Relaxed structures from a DFT study of the reaction As (adatom) + P (top layer) → As (top layer) + P (adatom) (incorporation of an adatom) on clean InP(110)

They can include metastable forms, forms that only their symmetry keeps from distorting, and reference structures, such as a clean host or a free molecule. Many lattices were held, and may come from another functional. Learned potentials proposed many of the starting structures, and made any amorphous part.

A slab (1 As, 12 H, 30 In and 30 P atoms, net moment 1 μB), relaxed in r2SCAN+rVV10 with the first 24 atoms held:
73
Lattice="12.4857 0 0 0 11.7716 0 0 0 25" pbc="T T F"
H 0 1.01 6
H 4.162 1.01 6
H 8.324 1.01 6
H 0 6.896 6
H 4.162 6.896 6
H 8.324 6.896 6
H 2.081 3.589 6.261
H 6.243 3.589 6.261
H 10.405 3.589 6.261
H 2.081 9.475 6.261
H 6.243 9.475 6.261
H 10.405 9.475 6.261
In 0 0 7.429
In 4.162 0 7.429
In 8.324 0 7.429
P 2.081 4.414 7.429
P 6.243 4.414 7.429
P 10.405 4.414 7.429
In 0 5.886 7.429
In 4.162 5.886 7.429
In 8.324 5.886 7.429
P 2.081 10.3 7.429
P 6.243 10.3 7.429
P 10.405 10.3 7.429
P 4.158 1.384 9.536
P 8.328 1.388 9.534
P 12.481 1.383 9.54
In 2.075 2.854 9.468
In 6.244 2.856 9.475
In 10.406 2.868 9.487
P 4.16 7.287 9.518
P 8.33 7.273 9.536
P 12.48 7.274 9.534
In 6.248 8.744 9.468
In 2.072 8.754 9.485
In 10.407 8.759 9.487
In 4.187 5.785 11.549
P 2.089 4.335 11.557
P 6.254 4.298 11.587
P 10.405 4.291 11.618
In 8.332 5.785 11.584
In 12.469 5.79 11.586
P 2.057 10.175 11.614
P 6.243 10.191 11.574
P 10.4 10.194 11.609
In 4.147 11.648 11.571
In 8.317 11.683 11.589
In 12.478 11.692 11.611
P 4.161 7.266 13.606
P 0.041 1.444 13.684
P 4.183 1.367 13.652
P 8.313 1.397 13.677
In 2.17 2.917 13.682
In 6.227 2.884 13.747
P 12.474 7.246 13.682
P 8.308 7.274 13.672
In 6.231 8.757 13.715
In 10.399 2.869 13.793
In 2.079 8.727 13.775
In 10.407 8.746 13.758
In 8.208 5.397 15.346
In 0.014 11.298 15.319
In 4.161 11.258 15.33
In 8.32 11.264 15.325
In 12.26 5.428 15.413
In 4.285 5.718 15.595
P 1.71 3.907 16.017
P 6.154 4.118 15.993
P 10.238 4.129 16.042
P 2.077 10.027 15.985
P 6.241 10.006 15.96
P 10.418 10.046 15.969
As 2.198 5.905 17.09

A slab (1 As, 12 H, 30 In and 30 P atoms, net moment 1 μB), relaxed in r2SCAN+rVV10 with the first 24 atoms held:
73
Lattice="12.4857 0 0 0 11.7716 0 0 0 25" pbc="T T F"
H 0 1.01 6
H 4.162 1.01 6
H 8.324 1.01 6
H 0 6.896 6
H 4.162 6.896 6
H 8.324 6.896 6
H 2.081 3.589 6.261
H 6.243 3.589 6.261
H 10.405 3.589 6.261
H 2.081 9.475 6.261
H 6.243 9.475 6.261
H 10.405 9.475 6.261
In 0 0 7.429
In 4.162 0 7.429
In 8.324 0 7.429
P 2.081 4.414 7.429
P 6.243 4.414 7.429
P 10.405 4.414 7.429
In 0 5.886 7.429
In 4.162 5.886 7.429
In 8.324 5.886 7.429
P 2.081 10.3 7.429
P 6.243 10.3 7.429
P 10.405 10.3 7.429
P 4.155 1.382 9.532
P 8.33 1.382 9.532
In 6.243 2.85 9.451
In 2.073 2.867 9.486
In 10.412 2.868 9.488
P 0 7.276 9.532
P 4.153 7.288 9.528
P 8.332 7.288 9.528
In 6.242 8.746 9.478
In 2.071 8.752 9.481
In 10.415 8.752 9.48
P 0 1.371 9.552
P 6.243 4.402 11.491
In 4.136 11.61 11.548
In 8.346 11.608 11.547
P 2.06 4.348 11.589
P 10.426 4.348 11.591
In 4.132 5.84 11.599
In 8.355 5.84 11.599
In 0.001 5.872 11.636
P 2.073 10.128 11.632
P 10.411 10.129 11.63
P 6.241 10.153 11.608
In -0.001 11.631 11.597
In 6.244 2.779 13.427
P 4.142 1.383 13.541
P 8.346 1.382 13.538
P 0.001 1.371 13.651
In 2.07 2.839 13.676
In 10.418 2.839 13.678
P 4.188 7.243 13.761
P 8.3 7.243 13.76
P 0.001 7.355 13.76
In 6.244 8.814 13.829
In 2.137 8.826 13.9
In 10.351 8.827 13.898
In 4.048 5.274 15.338
In 8.444 5.275 15.338
In 0.002 5.384 15.317
In 0.003 11.326 15.423
In 4.297 11.633 15.568
In 8.191 11.637 15.569
P 6.246 3.964 15.762
P 2.015 4.02 15.981
P 10.475 4.021 15.982
P 6.245 10.08 16.015
P 2.176 10.235 16.043
P 10.313 10.236 16.041
As 6.247 1.833 16.752

A slab (1 As, 12 H, 30 In and 30 P atoms, net moment 1 μB), relaxed in r2SCAN+rVV10 with the first 24 atoms held:
73
Lattice="12.4857 0 0 0 11.7716 0 0 0 25" pbc="T T F"
H 0 1.01 6
H 4.162 1.01 6
H 8.324 1.01 6
H 0 6.896 6
H 4.162 6.896 6
H 8.324 6.896 6
H 2.081 3.589 6.261
H 6.243 3.589 6.261
H 10.405 3.589 6.261
H 2.081 9.475 6.261
H 6.243 9.475 6.261
H 10.405 9.475 6.261
In 0 0 7.429
In 4.162 0 7.429
In 8.324 0 7.429
P 2.081 4.414 7.429
P 6.243 4.414 7.429
P 10.405 4.414 7.429
In 0 5.886 7.429
In 4.162 5.886 7.429
In 8.324 5.886 7.429
P 2.081 10.3 7.429
P 6.243 10.3 7.429
P 10.405 10.3 7.429
P 0.005 1.388 9.535
P 4.157 1.387 9.536
P 8.326 1.387 9.531
In 2.08 2.871 9.492
In 6.24 2.857 9.474
In 10.409 2.858 9.473
P 0.004 7.267 9.541
P 4.154 7.269 9.536
P 8.324 7.287 9.518
In 6.233 8.742 9.466
In 10.416 8.75 9.481
In 2.078 8.754 9.484
In 8.3 5.787 11.549
P 2.085 4.296 11.625
P 6.233 4.3 11.585
P 10.39 4.328 11.571
In 0.011 5.777 11.594
In 4.158 5.791 11.592
P 2.09 10.184 11.606
P 6.233 10.188 11.571
P 10.426 10.183 11.599
In 8.327 11.641 11.556
In 0.014 11.683 11.593
In 4.163 11.688 11.598
P 8.282 1.344 13.638
P 8.335 7.283 13.6
P 4.162 1.411 13.686
P 12.456 1.427 13.658
In 6.258 2.885 13.742
In 10.311 2.863 13.67
P 0.001 7.249 13.677
P 4.181 7.274 13.679
In 6.252 8.762 13.718
In 2.069 2.89 13.807
In 2.077 8.742 13.76
In 10.415 8.75 13.759
In 4.165 11.267 15.324
In 8.321 11.253 15.33
In 12.474 11.3 15.31
In 4.317 5.418 15.378
In 0.174 5.553 15.534
In 8.27 5.712 15.563
P 10.853 3.746 16.013
P 6.386 4.13 15.983
P 2.068 10.046 15.969
P 6.24 10.004 15.965
P 10.411 10.03 15.98
As 2.226 4.127 16.18
P 10.346 5.63 16.955

A slab (1 As, 12 H, 30 In and 30 P atoms, net moment 1 μB), relaxed in r2SCAN+rVV10 with the first 24 atoms held:
73
Lattice="12.4857 0 0 0 11.7716 0 0 0 25" pbc="T T F"
H 0 1.01 6
H 4.162 1.01 6
H 8.324 1.01 6
H 0 6.896 6
H 4.162 6.896 6
H 8.324 6.896 6
H 2.081 3.589 6.261
H 6.243 3.589 6.261
H 10.405 3.589 6.261
H 2.081 9.475 6.261
H 6.243 9.475 6.261
H 10.405 9.475 6.261
In 0 0 7.429
In 4.162 0 7.429
In 8.324 0 7.429
P 2.081 4.414 7.429
P 6.243 4.414 7.429
P 10.405 4.414 7.429
In 0 5.886 7.429
In 4.162 5.886 7.429
In 8.324 5.886 7.429
P 2.081 10.3 7.429
P 6.243 10.3 7.429
P 10.405 10.3 7.429
P 4.162 1.401 9.52
P 8.331 1.386 9.534
P 12.482 1.385 9.539
In 2.072 2.866 9.485
In 6.252 2.858 9.466
In 10.407 2.869 9.484
P 4.159 7.271 9.533
P 8.33 7.274 9.534
P 12.482 7.271 9.538
In 2.077 8.743 9.471
In 6.246 8.741 9.473
In 10.407 8.755 9.488
In 4.19 11.668 11.549
P 2.06 4.296 11.61
P 6.254 4.304 11.571
P 10.398 4.301 11.608
In 4.16 5.756 11.561
In 8.324 5.803 11.593
In 12.472 5.799 11.6
P 2.094 10.215 11.567
P 6.256 10.184 11.584
P 10.402 10.182 11.617
In 8.329 11.678 11.588
In 12.473 11.668 11.59
P 4.16 1.395 13.598
P 4.202 7.238 13.64
P 8.308 1.388 13.677
P 12.48 1.364 13.678
In 6.238 2.88 13.718
P 0.025 7.319 13.666
P 8.32 7.295 13.683
In 2.169 8.755 13.669
In 6.229 8.775 13.744
In 2.075 2.857 13.768
In 10.407 2.861 13.764
In 10.406 8.775 13.798
In 4.19 5.389 15.349
In 8.323 5.384 15.322
In 12.473 5.438 15.337
In 8.2 11.286 15.356
In 12.27 11.364 15.456
In 4.258 11.62 15.581
P 6.259 4.119 15.966
P 10.407 4.161 15.975
P 1.651 9.697 16.001
P 6.13 10.017 15.988
P 10.248 10.036 16.048
As 2.075 4.103 16.117
P 2.157 11.588 16.936

A slab (1 As, 12 H, 30 In and 30 P atoms, net moment 1 μB), relaxed in r2SCAN+rVV10 with the first 24 atoms held:
73
Lattice="12.4857 0 0 0 11.7716 0 0 0 25" pbc="T T F"
H 0 1.01 6
H 4.162 1.01 6
H 8.324 1.01 6
H 0 6.896 6
H 4.162 6.896 6
H 8.324 6.896 6
H 2.081 3.589 6.261
H 6.243 3.589 6.261
H 10.405 3.589 6.261
H 2.081 9.475 6.261
H 6.243 9.475 6.261
H 10.405 9.475 6.261
In 0 0 7.429
In 4.162 0 7.429
In 8.324 0 7.429
P 2.081 4.414 7.429
P 6.243 4.414 7.429
P 10.405 4.414 7.429
In 0 5.886 7.429
In 4.162 5.886 7.429
In 8.324 5.886 7.429
P 2.081 10.3 7.429
P 6.243 10.3 7.429
P 10.405 10.3 7.429
P 4.163 1.39 9.529
P 8.331 1.387 9.538
P 12.482 1.391 9.533
In 2.079 2.859 9.476
In 6.25 2.859 9.475
In 10.406 2.871 9.489
P 4.161 7.287 9.52
P 8.329 7.271 9.534
P 12.482 7.269 9.541
In 6.252 8.745 9.47
In 2.07 8.75 9.481
In 10.405 8.754 9.484
P 2.097 4.327 11.579
P 6.254 4.302 11.588
P 10.401 4.303 11.615
In 4.189 5.79 11.555
In 8.326 5.796 11.59
In 12.477 5.778 11.593
P 2.066 10.191 11.593
P 6.261 10.187 11.578
P 10.396 10.186 11.605
In 4.17 11.643 11.552
In 8.326 11.697 11.606
In 12.472 11.679 11.584
P 0.017 1.419 13.648
P 4.203 1.351 13.63
P 4.15 7.29 13.603
P 8.324 1.428 13.696
In 2.159 2.853 13.674
P 0.007 7.255 13.677
P 8.313 7.276 13.68
In 6.239 8.761 13.728
In 6.221 2.898 13.754
In 10.421 2.906 13.798
In 10.412 8.746 13.759
In 2.074 8.763 13.753
In 0.011 11.303 15.312
In 4.165 11.264 15.325
In 8.325 11.276 15.326
In 8.213 5.4 15.363
In 12.331 5.587 15.562
In 4.167 5.724 15.574
P 6.106 4.17 15.985
P 10.304 4.184 16.04
P 2.077 10.037 15.977
P 6.246 10.018 15.967
P 10.419 10.048 15.969
As 1.6 3.55 16.171
P 2.105 5.628 17.013

A slab (1 As, 12 H, 30 In and 30 P atoms, net moment 1 μB), relaxed in r2SCAN+rVV10 with the first 24 atoms held:
73
Lattice="12.4857 0 0 0 11.7716 0 0 0 25" pbc="T T F"
H 0 1.01 6
H 4.162 1.01 6
H 8.324 1.01 6
H 0 6.896 6
H 4.162 6.896 6
H 8.324 6.896 6
H 2.081 3.589 6.261
H 6.243 3.589 6.261
H 10.405 3.589 6.261
H 2.081 9.475 6.261
H 6.243 9.475 6.261
H 10.405 9.475 6.261
In 0 0 7.429
In 4.162 0 7.429
In 8.324 0 7.429
P 2.081 4.414 7.429
P 6.243 4.414 7.429
P 10.405 4.414 7.429
In 0 5.886 7.429
In 4.162 5.886 7.429
In 8.324 5.886 7.429
P 2.081 10.3 7.429
P 6.243 10.3 7.429
P 10.405 10.3 7.429
In 6.242 8.735 9.447
P -0.001 1.389 9.532
P 4.152 1.403 9.526
P 8.334 1.403 9.527
In 2.069 2.866 9.48
In 6.244 2.858 9.477
In 10.415 2.866 9.478
P 4.155 7.266 9.534
P 8.33 7.268 9.534
In 2.072 8.752 9.487
In 10.413 8.753 9.487
P -0.001 7.253 9.555
In 4.138 5.709 11.541
In 8.345 5.712 11.541
P 6.249 10.302 11.476
P 2.07 4.236 11.635
P 10.408 4.231 11.636
P 6.242 4.255 11.614
In 12.479 5.734 11.596
P 2.06 10.237 11.588
P 10.428 10.239 11.587
In 4.132 11.731 11.599
In 8.361 11.736 11.602
In 0.003 11.762 11.639
In 6.235 8.66 13.388
P 4.136 7.276 13.513
P 8.341 7.273 13.53
P 12.478 7.251 13.644
In 2.058 8.722 13.668
In 10.416 8.727 13.669
P 8.294 1.344 13.779
P 4.188 1.352 13.767
P 0.009 1.465 13.768
In 6.242 2.926 13.851
In 10.353 2.925 13.909
In 2.145 2.952 13.914
In 4.021 11.147 15.333
In 8.43 11.131 15.346
In 12.475 11.261 15.321
In 12.482 5.462 15.443
In 8.205 5.719 15.525
In 4.389 5.872 15.61
P 6.217 9.808 15.754
P 6.259 4.211 16.023
P 10.316 4.347 16.043
P 1.996 9.887 15.984
P 10.469 9.887 15.985
As 2.231 4.364 16.17
P 6.245 7.811 16.642

A slab (1 As, 12 H, 30 In and 30 P atoms, net moment 1 μB), relaxed in r2SCAN+rVV10 with the first 24 atoms held:
73
Lattice="12.4857 0 0 0 11.7716 0 0 0 25" pbc="T T F"
H 0 1.01 6
H 4.162 1.01 6
H 8.324 1.01 6
H 0 6.896 6
H 4.162 6.896 6
H 8.324 6.896 6
H 2.081 3.589 6.261
H 6.243 3.589 6.261
H 10.405 3.589 6.261
H 2.081 9.475 6.261
H 6.243 9.475 6.261
H 10.405 9.475 6.261
In 0 0 7.429
In 4.162 0 7.429
In 8.324 0 7.429
P 2.081 4.414 7.429
P 6.243 4.414 7.429
P 10.405 4.414 7.429
In 0 5.886 7.429
In 4.162 5.886 7.429
In 8.324 5.886 7.429
P 2.081 10.3 7.429
P 6.243 10.3 7.429
P 10.405 10.3 7.429
In 10.409 2.847 9.445
P 0.01 1.38 9.533
P 8.32 1.382 9.531
In 2.094 2.867 9.49
In 6.236 2.865 9.486
P 0.011 7.287 9.528
P 4.162 7.275 9.532
P 8.316 7.289 9.526
In 6.233 8.75 9.479
In 10.408 8.743 9.478
In 2.092 8.752 9.481
P 4.164 1.365 9.557
P 10.408 4.41 11.479
In 0.023 11.594 11.54
In 8.3 11.596 11.537
P 2.106 4.354 11.593
P 6.221 4.35 11.588
In 0.032 5.843 11.602
In 8.292 5.84 11.596
In 4.166 5.879 11.64
P 2.086 10.114 11.64
P 6.237 10.12 11.633
P 10.404 10.141 11.611
In 4.16 11.618 11.601
In 10.405 2.769 13.395
P 0.024 1.383 13.52
P 8.301 1.384 13.516
P 4.163 1.365 13.649
In 2.097 2.838 13.672
In 6.228 2.838 13.672
P 8.354 7.232 13.769
P 12.461 7.231 13.774
P 4.172 7.362 13.768
In 10.409 8.805 13.84
In 2.025 8.825 13.924
In 6.313 8.835 13.913
In 8.205 5.251 15.333
In 4.191 5.4 15.336
In 0.091 5.266 15.362
In 4.17 11.328 15.434
In 8.491 11.672 15.562
In 12.329 11.656 15.556
P 10.389 3.91 15.756
P 6.181 4.002 15.985
P 10.406 10.088 16.016
P 1.979 10.263 16.049
P 6.36 10.265 16.044
As 2.16 3.963 16.111
P 10.399 1.903 16.634

A slab (1 As, 12 H, 30 In and 30 P atoms, net moment 1 μB), relaxed in r2SCAN+rVV10 with the first 24 atoms held:
73
Lattice="12.4857 0 0 0 11.7716 0 0 0 25" pbc="T T F"
H 0 1.01 6
H 4.162 1.01 6
H 8.324 1.01 6
H 0 6.896 6
H 4.162 6.896 6
H 8.324 6.896 6
H 2.081 3.589 6.261
H 6.243 3.589 6.261
H 10.405 3.589 6.261
H 2.081 9.475 6.261
H 6.243 9.475 6.261
H 10.405 9.475 6.261
In 0 0 7.429
In 4.162 0 7.429
In 8.324 0 7.429
P 2.081 4.414 7.429
P 6.243 4.414 7.429
P 10.405 4.414 7.429
In 0 5.886 7.429
In 4.162 5.886 7.429
In 8.324 5.886 7.429
P 2.081 10.3 7.429
P 6.243 10.3 7.429
P 10.405 10.3 7.429
In 2.08 8.733 9.447
P 4.171 1.402 9.528
P 8.324 1.391 9.532
P 12.476 1.403 9.527
In 2.08 2.859 9.48
In 6.252 2.865 9.479
In 10.394 2.867 9.48
P 4.169 7.267 9.534
P 12.478 7.266 9.534
In 6.253 8.751 9.486
In 10.394 8.751 9.486
P 8.323 7.251 9.555
In 4.192 5.711 11.542
In 12.464 5.712 11.543
P 2.088 10.297 11.478
P 6.254 4.233 11.636
P 10.402 4.233 11.636
P 2.085 4.259 11.615
In 8.329 5.736 11.6
P 6.278 10.235 11.587
P 10.385 10.238 11.584
In 4.207 11.723 11.597
In 12.459 11.726 11.596
In 8.331 11.768 11.641
In 2.088 8.662 13.399
P 4.192 7.276 13.52
P 12.469 7.277 13.521
P 8.331 7.253 13.65
In 6.268 8.727 13.673
In 10.393 8.729 13.667
P 0.026 1.346 13.765
P 4.147 1.344 13.765
P 8.329 1.475 13.774
In 2.087 2.909 13.833
In 6.188 2.948 13.917
In 10.47 2.949 13.921
In 4.291 11.143 15.34
In 12.375 11.142 15.337
In 8.333 11.266 15.322
In 8.333 5.444 15.432
In 0.152 5.805 15.575
In 4.034 5.8 15.571
P 2.091 9.811 15.759
P 6.15 4.38 16.046
P 10.518 4.384 16.048
P 6.325 9.893 15.985
P 10.341 9.892 15.98
As 2.091 4.149 16.137
P 2.093 7.806 16.644
